Relaxed surfaces of Li3Mn4N4 (I-42m)

Miller indices refer to the conventional cell with roughly a = 4.8 Å, c = 9.6 Å. A slab's termination, or an adsorbate's site, needn't be the most stable one. Unless it was free, the lattice is the bulk crystal's, which may come from another functional.

A (102) slab (21 Li, 28 Mn and 28 N atoms, net moment 0.8 μB), relaxed in r2SCAN with the first 33 atoms held:
77
Lattice="4.8448 0 0 0 13.5421 0 0 0 24.8236" pbc="T T F"
Mn 0 11.537 10.525
N 1.3 6.648 10.591
Mn 0 1.571 10.72
N 1.122 3.393 10.724
Li 2.422 4.957 10.72
Mn 0 8.342 10.72
Li 2.422 8.342 10.72
Li 2.422 11.728 10.72
N 1.122 13.292 10.715
N 1.3 10.037 10.848
Mn 0 5.147 10.914
Mn 2.422 3.033 12.217
N 3.722 11.686 12.283
Li 0 3.223 12.412
N 3.545 4.787 12.407
Mn 2.422 6.609 12.412
N 3.545 8.431 12.417
Li 0 9.995 12.412
Li 0 13.38 12.412
Mn 2.422 13.38 12.412
N 3.722 1.532 12.541
Mn 2.422 10.185 12.607
Mn 0 8.071 13.909
N 1.3 3.181 13.975
Li 2.422 1.49 14.104
Mn 0 4.876 14.104
Li 2.422 4.876 14.104
Li 2.422 8.261 14.104
N 1.122 9.825 14.099
Mn 0 11.647 14.104
N 1.122 13.468 14.109
N 1.3 6.57 14.233
Mn 0 1.68 14.299
Li 2.749 8.341 6.844
Li 3.134 2.179 6.961
Li 2.675 11.964 7.03
Mn 0.726 1.468 7.405
Mn 2.179 4.98 7.43
N 1.769 10.095 7.391
N 1.554 6.882 7.518
N 1.575 3.179 7.551
N 1.195 13.167 7.581
Mn 0.607 8.718 8.036
Mn 0.475 11.411 7.952
Li 4.837 6.292 8.509
N 3.879 1.656 8.82
Li 4.833 3.554 8.779
Mn 3.087 10.039 8.815
N 3.749 8.223 8.95
N 3.592 11.895 8.937
Li 4.765 13.445 9.002
N 3.434 4.976 9.064
Mn 2.532 6.743 9.098
Mn 2.411 0.142 9.169
Mn 2.433 2.867 9.306
Mn 2.433 10.351 15.518
Mn 2.532 6.475 15.726
Mn 2.411 13.076 15.655
N 3.434 8.242 15.759
Li 4.765 13.316 15.821
N 3.592 1.323 15.887
N 3.749 4.995 15.874
Mn 3.087 3.179 16.009
Li 4.833 9.664 16.044
N 3.879 11.562 16.004
Li 4.837 6.926 16.314
Mn 0.607 4.5 16.787
Mn 0.475 1.807 16.872
N 1.195 0.051 17.243
N 1.554 6.336 17.305
N 1.575 10.039 17.273
N 1.769 3.123 17.433
Mn 2.179 8.238 17.394
Mn 0.726 11.75 17.418
Li 2.675 1.254 17.794
Li 3.134 11.039 17.863
Li 2.749 4.877 17.979

A (101) slab (18 Li, 24 Mn and 24 N atoms, net moment 6.1 μB), relaxed in r2SCAN with the first 26 atoms held:
66
Lattice="4.8448 0 0 0 10.6288 0 0 0 27.2168" pbc="T T F"
Li 0 2.002 11.452
Mn 2.422 2.002 11.452
Mn 0 7.316 11.452
Li 2.422 7.316 11.452
N 3.722 0.354 11.87
N 1.3 5.669 11.87
Li 2.422 4.107 12.53
Li 0 9.421 12.53
Mn 0 4.349 12.655
Mn 2.422 9.664 12.655
N 1.122 2.626 13.033
N 3.545 7.94 13.033
Mn 0 0.898 13.608
Mn 2.422 6.212 13.608
N 3.545 4.484 14.184
N 1.122 9.798 14.184
Mn 2.422 2.76 14.562
Mn 0 8.075 14.562
Li 0 3.003 14.686
Li 2.422 8.317 14.686
N 3.722 1.441 15.347
N 1.3 6.755 15.347
Mn 0 5.108 15.765
Li 2.422 5.108 15.765
Li 0 10.422 15.765
Mn 2.422 10.422 15.765
Li 0.342 3.869 6.973
Li 0.887 0.37 7.776
N 0.047 2.186 7.771
Li 2.622 5.813 7.877
N 1.731 7.525 8.136
Mn 3.492 1.151 8.48
N 1.266 4.568 8.596
Mn 1.471 2.681 8.779
Mn 0.385 6.288 8.828
Mn 3.378 8.101 8.807
N 4.319 9.889 8.785
Mn 0.878 8.709 9.182
Li 4.335 3.791 9.39
N 1.883 1.107 9.665
N 3.611 6.49 9.876
Mn 2.348 4.91 10.347
Li 2.824 10.141 10.269
Mn 0.389 0.059 10.499
N 1.251 8.936 10.996
N 3.599 3.591 11.176
N 1.176 3.519 16.041
N 3.674 8.802 16.221
Mn 2.812 7.051 16.718
Mn 4.771 2.2 16.869
Li 0.402 7.597 16.948
N 1.189 0.62 17.341
N 4.305 6.003 17.552
Li 1.913 3.319 17.827
Mn 3.3 9.03 18.035
Mn 2.808 0.822 18.389
Mn 3.894 4.429 18.438
N 1.897 7.849 18.431
Mn 0.956 9.638 18.41
N 3.689 2.542 18.62
Mn 1.07 5.959 18.737
N 4.153 10.214 19.081
Li 0.199 1.297 19.339
N 2.47 4.924 19.445
Li 3.309 6.74 19.441
Li 2.764 3.241 20.244

A (103) slab (12 Li, 16 Mn and 16 N atoms), relaxed in r2SCAN with the first 16 atoms held:
44
Lattice="4.8448 0 0 -2.4224 8.6711 0 0 0 24.6482" pbc="T T F"
Mn 0 0.55 10.444
N 1.122 2.336 10.804
Li 2.422 3.871 11.104
Mn 0 4.019 11.333
N 1.3 5.554 11.308
Mn 0 7.191 11.765
Li 2.422 7.191 11.765
N 3.722 0.157 12.222
Mn 2.422 1.692 12.198
Li 0 1.84 12.426
N 3.545 3.375 12.726
Mn 2.422 5.161 13.087
N -1.3 6.946 13.447
Li 0 8.481 13.747
N 1.3 1.494 13.951
Mn 2.422 8.63 13.976
Li 3.028 1.492 6.986
N 1.707 2.667 7.687
Mn 2.314 4.405 7.876
Li 2.598 7.972 8.089
N 1.572 6.257 8.343
N 3.803 0.805 8.672
Li 0.01 2.614 8.696
Li 0.04 5.287 8.894
Mn 0.356 7.91 9.151
Mn 2.435 2.051 9.348
N 3.446 4.197 9.513
Mn 2.534 5.922 9.858
N -1.313 7.506 10.15
Mn 0.115 3.437 14.191
Li 2.6 2.852 14.372
Mn 0.022 6.156 14.73
N 1.47 4.66 14.936
Li 2.42 6.321 15.067
N 1.29 7.819 15.481
N -0.769 2.763 15.946
Mn 3.362 0.94 16.137
Mn 0.96 1.762 16.056
Mn 2.887 4.303 16.306
N -1.062 6.084 16.519
Mn -1.832 7.885 16.53
Li 0.34 4.504 16.702
N 1.849 0.446 17.109
Li 0.367 7.314 17.249

A (213) slab (18 Li, 24 Mn and 24 N atoms, net moment 4.1 μB), relaxed in r2SCAN with the first 26 atoms held:
66
Lattice="5.8405 0 0 2.0095 10.6454 0 0 0 24.8572" pbc="T T F"
N 3.786 2.001 10.502
Li 4.742 0.207 10.574
N 0.788 3.589 10.712
Mn 5.967 5.488 10.728
Li 1.822 1.861 11.02
Mn 2.826 7.184 11.02
N 3.933 5.362 11.198
Mn 5.526 8.879 11.313
Li 4.742 3.515 11.467
N 6.629 7.139 11.67
Mn 2.826 10.491 11.913
N 3.786 8.616 12.288
Li 4.742 6.822 12.36
Mn 3.958 1.458 12.514
N 6.629 10.203 12.497
Mn 0.817 3.153 12.806
Li 1.822 8.476 12.806
N 1.924 1.331 12.984
Mn 3.516 4.849 13.098
Li 4.742 10.13 13.253
N 4.619 3.108 13.456
Mn 6.657 6.461 13.699
Li 2.732 2.792 14.146
N 1.777 4.585 14.074
N 4.619 6.173 14.283
Mn 3.958 8.073 14.3
Li 5.78 10.535 7.272
Li 0.803 0.956 7.407
Li 5.209 4.892 7.403
N 2.623 1.539 7.455
N 5.757 2.739 7.533
Mn 1.683 3.207 7.637
Mn 4.005 2.747 7.724
N 3.121 4.401 8.035
Mn 1.803 5.87 8.248
N 5.827 6.325 8.636
Mn 4.675 8.128 8.673
N 2.811 7.467 8.927
Li 4.06 5.799 9.178
Mn 2.408 9.423 9.164
N 6.063 9.492 9.194
Mn 2.696 0.512 9.306
Mn 5.58 2.274 9.594
Li 6.77 7.64 9.6
N 0.771 0.52 9.91
Mn 2.644 4.024 10.21
Li 5.56 4.51 14.545
Mn 6.72 9.832 14.662
N 1.937 7.937 14.783
Mn 1.353 0.874 14.865
Li 2.839 6.049 14.961
Mn 4.828 2.339 15.317
N 4.618 9.787 15.354
Mn 1.75 4.004 15.909
N 5.544 0.601 15.962
N 2.494 2.371 16.004
Li 2.719 9.623 16.344
N 5.879 3.865 16.433
Li 3.506 0.593 16.523
Mn 1.486 7.15 16.498
Mn 4.553 5.519 16.61
Mn 5.08 8.401 16.652
N 2.492 5.399 16.765
Li 0.732 1.995 17.094
N 5.745 6.852 17.467
Li 6.727 5.208 17.983
